Relaxed surfaces of Cr2Mo3O12 (Pbcn)

Miller indices refer to the conventional cell with roughly a = 12.5 Å, b = 8.5 Å, c = 8.4 Å. A slab's termination, or an adsorbate's site, needn't be the most stable one. Unless it was free, the lattice is the bulk crystal's, which may come from another functional.

A (100) slab with H2O added as an adsorbate (Cr8H2Mo12O49), relaxed in r2SCAN with the first 34 atoms held:
71
Lattice="8.4483 0 0 0 8.5558 0 0 0 27.0686" pbc="T T F"
O 4.998 3.406 5.583
O 0.774 5.152 5.582
O 3.086 1.844 6.939
O 7.31 6.713 6.939
Mo 4.299 3.089 7.083
Mo 0.075 5.468 7.082
O 7.711 4.031 7.771
O 3.487 4.525 7.773
O 7.271 0.418 7.896
O 3.047 8.139 7.895
O 0.935 2 8.331
Cr 7.521 2.239 8.285
O 5.577 2.429 8.272
O 1.353 6.128 8.272
Cr 3.297 6.318 8.285
O 5.159 6.556 8.332
Mo 2.257 0.906 8.827
Mo 6.481 7.651 8.827
O 3.389 1.852 9.831
O 7.613 6.705 9.831
O 5.6 0.173 9.924
O 1.376 8.384 9.924
Cr 5.273 2.081 10.205
O 7.273 2.376 10.189
O 3.049 6.181 10.189
Cr 1.049 6.476 10.205
O 5.068 4.009 10.447
O 0.844 4.547 10.447
Mo 8.303 3.419 11.383
Mo 4.078 5.137 11.383
O 5.09 1.868 12.123
O 0.865 6.689 12.123
O 7.287 0.04 12.201
O 3.063 8.515 12.201
O 0.877 2.404 12.428
O 3.069 4.238 12.375
O 7.291 4.317 12.373
O 5.093 6.161 12.431
Mo 4.078 0.861 13.183
Mo 8.296 7.691 13.192
O 0.858 0.267 14.112
O 5.067 8.295 14.13
Cr 1.054 2.19 14.34
Cr 5.289 6.369 14.342
O 3.059 1.916 14.378
O 7.277 6.659 14.39
O 1.355 4.125 14.607
O 5.576 4.438 14.568
O 7.607 2.398 14.693
O 3.388 6.145 14.725
Mo 6.475 3.382 15.659
Mo 2.229 5.204 15.698
O 0.945 6.318 16.224
O 1.364 1.879 16.279
Cr 3.301 2.082 16.279
O 5.161 2.33 16.266
O 5.553 6.685 16.295
Cr 7.517 6.558 16.396
O 7.306 4.667 16.558
O 7.629 8.429 16.585
O 3.022 3.907 16.664
O 3.524 0.297 16.847
Mo 0.052 1.19 17.418
Mo 4.317 7.388 17.482
O 7.334 2.459 17.654
O 3.092 6.181 17.666
O 7.561 6.466 18.439
H 7.52 5.542 18.721
O 0.719 0.724 18.9
H 6.808 6.933 18.864
O 5.136 7.644 18.965
